Relaxed structures: YSb on AlGaSb2(110)

The contact is strained to fit the semiconductor's face, in one or more orientations, and the learned potential PET-MAD chose the terminations. DFT then relaxed each cell, with the semiconductor's middle held.

A periodic cell with two interfaces (Al14Ga12Sb38Y12), relaxed in r2SCAN:
76
Lattice="4.3582 6.1521 0 -4.3582 6.1521 0 2.1621 -3.1039 41.9098" pbc="T T T"
Ga 0 0 1.09
Ga 0 6.152 1.09
Sb -2.179 7.684 1.09
Sb 2.179 7.684 1.09
Al -2.179 3.076 3.269
Al 2.179 3.076 3.269
Sb 0 4.62 3.269
Sb 0 10.772 3.269
Ga 0 0 5.448
Ga 0 6.152 5.448
Sb -2.179 7.684 5.448
Sb 2.179 7.684 5.448
Al -2.182 3.079 7.615
Al 2.177 3.079 7.615
Sb -0.002 4.621 7.627
Sb -0.002 10.773 7.627
Ga -0.005 6.119 9.823
Ga 4.354 6.119 9.823
Sb -2.184 7.644 9.755
Sb 2.175 7.644 9.755
Al 2.173 3.015 11.907
Al 2.173 9.167 11.907
Sb -0.006 4.67 12.041
Sb 4.352 4.67 12.041
Sb 2.171 1.942 14.332
Sb 2.171 8.094 14.332
Y -2.186 5.055 14.429
Y 2.172 5.055 14.429
Y -0.008 2.01 16.526
Y -0.008 8.162 16.526
Sb -0.007 5.082 16.578
Sb 4.351 5.082 16.578
Sb 2.171 2.002 18.745
Sb 2.171 8.154 18.745
Y -2.187 5.078 18.785
Y 2.172 5.078 18.785
Y -0.008 2 20.943
Y -0.008 8.152 20.943
Sb -0.008 5.075 20.983
Sb 4.351 5.076 20.983
Sb 2.171 1.999 23.151
Y -2.187 5.078 23.202
Y 2.171 5.078 23.202
Sb 2.171 8.151 23.151
Y -0.007 1.965 25.3
Y -0.008 8.117 25.3
Sb -0.008 5.004 25.397
Sb 4.35 5.004 25.396
Sb 2.17 1.576 27.689
Sb 2.17 7.728 27.689
Al -0.009 6.073 27.823
Al 4.349 6.073 27.823
Ga 2.169 3.021 29.908
Ga 2.168 9.173 29.908
Sb -0.011 4.545 29.974
Sb 4.348 4.545 29.973
Sb 2.166 1.514 32.1
Al -0.012 6.124 32.12
Al 4.346 6.124 32.12
Sb 2.167 7.666 32.1
Ga 2.165 3.04 34.28
Sb -0.014 4.578 34.289
Sb 4.344 4.578 34.29
Ga 2.165 9.192 34.28
Sb 2.162 1.516 36.462
Al -0.017 6.124 36.462
Al 4.341 6.124 36.462
Sb 2.162 7.668 36.462
Ga 2.162 3.048 38.641
Sb -0.017 4.58 38.641
Sb 4.341 4.58 38.641
Ga 2.162 9.2 38.641
Sb 2.162 1.516 40.82
Al -0.017 6.124 40.82
Al 4.341 6.124 40.82
Sb 2.162 7.668 40.82

A periodic cell with two interfaces (Al18Ga21Sb57Y18), relaxed in r2SCAN:
114
Lattice="4.3582 6.1521 0 -8.7165 6.1521 0 3.625 -1.0362 41.9584" pbc="T T T"
Ga -4.358 6.152 1.09
Ga 0 6.152 1.09
Ga 4.358 6.152 1.09
Sb -6.537 7.684 1.09
Sb -2.179 7.684 1.09
Sb 2.179 7.684 1.09
Al -2.179 3.076 3.269
Al 2.179 3.076 3.269
Sb -4.358 4.62 3.269
Sb 0 4.62 3.269
Al -2.179 9.228 3.269
Sb -4.358 10.772 3.269
Ga -4.358 6.152 5.448
Ga 0 6.152 5.448
Ga 4.358 6.152 5.448
Sb -6.537 7.684 5.448
Sb -2.179 7.684 5.448
Sb 2.179 7.684 5.448
Al -2.194 3.051 7.636
Al 2.194 3.112 7.587
Sb -4.358 4.609 7.619
Sb -0.022 4.61 7.62
Al -2.184 9.22 7.633
Sb -4.34 10.8 7.644
Sb -6.487 7.724 9.736
Ga -4.356 6.145 9.784
Ga -0.053 6.104 9.818
Ga 4.405 6.198 9.826
Sb 2.148 7.613 9.79
Sb -2.198 7.695 9.833
Al 2.315 3.182 11.833
Sb -0.027 4.468 11.929
Al -2.247 2.959 11.972
Sb -4.354 4.599 11.952
Al -2.212 9.288 12.002
Sb 4.413 4.808 12.085
Sb -2.304 7.481 14.002
Ga 0.106 0.475 14.136
Sb 2.382 1.835 14.056
Ga -0.111 5.937 14.12
Ga -4.491 5.768 14.332
Sb 1.953 7.707 14.281
Sb -0.528 4.533 16.394
Y -3.447 3.572 16.533
Sb -1.969 8.604 16.542
Y 2.335 5.57 16.64
Sb 0.854 0.196 16.711
Y -4.873 7.475 16.67
Y 0.157 2.437 18.677
Y -1.279 6.495 18.745
Sb 1.599 7.602 18.728
Sb 3.03 3.418 18.752
Sb -4.205 5.449 18.814
Y -2.774 10.551 18.805
Sb 0.868 0.363 20.929
Sb -0.571 4.446 20.932
Y -3.477 3.426 20.993
Y 2.327 5.481 20.951
Y -4.942 7.533 20.985
Sb -2.028 8.528 20.976
Y 0.16 2.393 23.138
Sb 3.06 3.436 23.179
Sb -4.222 5.492 23.195
Y -1.309 6.489 23.154
Sb 1.609 7.487 23.162
Y -2.762 10.634 23.152
Sb -0.571 4.415 25.319
Y 0.855 9.528 25.317
Sb 0.877 0.421 25.402
Y 2.357 5.465 25.391
Y -4.925 7.567 25.439
Sb -2.055 8.551 25.362
Sb -4.231 5.329 27.409
Y 5.973 4.536 27.489
Y -1.243 6.454 27.451
Y 0.187 2.541 27.599
Sb 1.662 7.582 27.586
Sb 3.107 3.502 27.735
Ga -0.85 4.744 29.792
Sb 1.233 0.525 29.851
Ga 3.525 4.911 30.008
Ga -4.976 5.592 29.989
Sb 1.332 6.455 30.127
Sb -2.701 6.957 30.067
Sb -0.675 9.926 32.048
Al 1.421 8.259 32.131
Al 1.391 1.926 32.162
Sb 3.603 3.447 32.203
Sb -0.718 3.568 32.172
Al -2.777 8.305 32.287
Ga -5.053 5.141 34.324
Ga -0.718 5.112 34.34
Ga 3.583 5.085 34.315
Sb 1.434 6.67 34.304
Sb 1.426 0.44 34.355
Sb -2.866 6.667 34.366
Al 1.446 2.04 36.511
Sb -0.733 3.584 36.511
Sb 3.625 3.584 36.511
Al -2.912 8.192 36.511
Al 1.446 8.192 36.511
Sb -0.733 9.736 36.511
Sb 1.446 0.496 38.69
Ga -5.091 5.116 38.69
Ga -0.733 5.116 38.69
Ga 3.625 5.116 38.69
Sb -2.912 6.648 38.69
Sb 1.446 6.648 38.69
Al 1.446 2.04 40.869
Sb -0.733 3.584 40.869
Sb 3.625 3.584 40.869
Al -2.912 8.192 40.869
Al 1.446 8.192 40.869
Sb -0.733 9.736 40.869
